Relaxed point defects in ZnIr2S4 (Fd-3m)

Each is one defect in a periodic cell, named by the atoms that it adds and removes. Nearby atoms may have rearranged, and its site needn't be the most stable one. Unless it was free, the lattice is the bulk crystal's, which may come from another functional.

One interstitial H atom (HIr16S32Zn8, charge +1), loosely relaxed in r2SCAN:
57
Lattice="0 0 9.9961 0 -9.9961 0 9.9961 0 0" pbc="T T T"
S 7.368 -9.872 0.116
S 5.131 -7.638 0.118
S 2.378 -4.879 0.105
S 0.13 -2.634 0.116
Zn 1.262 -8.774 1.234
Zn 6.225 -3.739 1.235
H 9.407 -5.5 1.529
S 5.126 -9.872 2.354
S 7.357 -7.643 2.353
S 2.372 -2.635 2.354
Ir 4.993 -7.508 2.484
Ir 2.502 -5.016 2.479
Ir 9.988 -2.504 2.49
Ir 7.492 -0.01 2.486
S 2.63 -7.383 2.616
S 4.852 -5.141 2.616
S 0.148 -4.845 2.591
S 7.619 -2.373 2.618
S 9.861 -0.15 2.615
Zn 3.75 -1.249 3.745
Zn 8.622 -6.381 3.895
S 4.861 -7.375 4.851
S 2.622 -5.139 4.859
S 9.856 -2.373 4.859
S 7.619 -0.137 4.857
Ir 2.497 -7.509 4.982
Ir 4.987 -5.006 4.985
Ir 7.489 -2.504 4.984
Ir 9.992 -0.015 4.988
S 2.369 -9.877 5.116
S 0.134 -7.66 5.13
S 7.343 -4.872 5.126
S 5.123 -2.637 5.119
Zn 6.24 -8.757 6.239
Zn 1.276 -3.726 6.234
S 2.371 -7.638 7.35
S 5.127 -4.87 7.349
S 0.133 -9.872 7.352
S 7.365 -2.634 7.352
Ir 0.002 -7.508 7.481
Ir 7.496 -5.004 7.477
Ir 4.998 -2.505 7.484
Ir 2.499 -0.007 7.485
S 7.627 -7.375 7.614
S 9.852 -5.15 7.623
S 2.635 -2.37 7.619
S 4.866 -0.14 7.616
Zn 3.76 -6.266 8.726
Zn 8.739 -1.246 8.733
S 9.869 -7.39 9.84
S 7.6 -5.129 9.842
S 4.863 -2.372 9.848
Ir 0.009 -5 9.934
S 2.628 -0.139 9.853
Ir 7.496 -7.505 9.976
Ir 2.499 -2.506 9.983
Ir 4.997 -0.008 9.982

One interstitial H atom (HIr16S32Zn8, charge -1), relaxed in r2SCAN:
57
Lattice="0 0 9.9961 0 -9.9961 0 9.9961 0 0" pbc="T T T"
H 5.005 -4.978 0.011
Ir 2.479 -2.477 0.001
S 7.365 -9.874 0.127
S 5.144 -7.66 0.148
S 2.323 -4.838 0.149
S 0.111 -2.624 0.134
Zn 5.993 -3.977 1.008
Zn 1.251 -8.737 1.248
S 5.12 -9.866 2.368
S 7.362 -7.624 2.368
S 0.11 -4.855 2.368
S 2.354 -2.617 2.372
Ir 4.992 -7.489 2.502
Ir 2.479 -4.989 2.509
Ir 9.972 -2.488 2.498
Ir 7.486 -0.008 2.498
S 2.621 -7.359 2.631
S 7.597 -2.383 2.607
S 9.85 -0.127 2.628
S 4.839 -5.135 2.671
Zn 8.738 -6.243 3.743
Zn 3.745 -1.249 3.745
S 4.858 -7.363 4.878
S 2.616 -5.124 4.882
S 9.853 -2.363 4.86
S 7.616 -0.124 4.864
Ir 9.988 -9.992 4.994
Ir 2.489 -7.492 5.011
Ir 4.989 -4.994 4.999
Ir 7.489 -2.49 4.984
S 2.364 -9.86 5.124
S 0.127 -7.626 5.131
S 7.365 -4.862 5.109
S 5.123 -2.624 5.118
Zn 1.25 -3.746 6.249
Zn 6.242 -8.736 6.253
S 5.143 -4.842 7.326
S 0.126 -9.853 7.361
S 2.384 -7.601 7.385
S 7.362 -2.619 7.362
Ir 2.488 -9.975 7.49
Ir 0.011 -7.492 7.492
Ir 7.502 -4.99 7.484
Ir 4.991 -2.487 7.492
S 7.628 -7.36 7.623
S 9.872 -5.126 7.623
S 2.62 -2.359 7.625
S 4.856 -0.112 7.623
Zn 8.741 -1.248 8.746
Zn 4.023 -5.963 9.024
S 7.664 -5.136 9.847
S 4.838 -2.316 9.847
S 9.873 -7.365 9.858
S 2.616 -0.105 9.861
Ir 4.99 -9.986 9.993
Ir 7.502 -7.499 9.993
Ir 9.991 -4.995 9.993
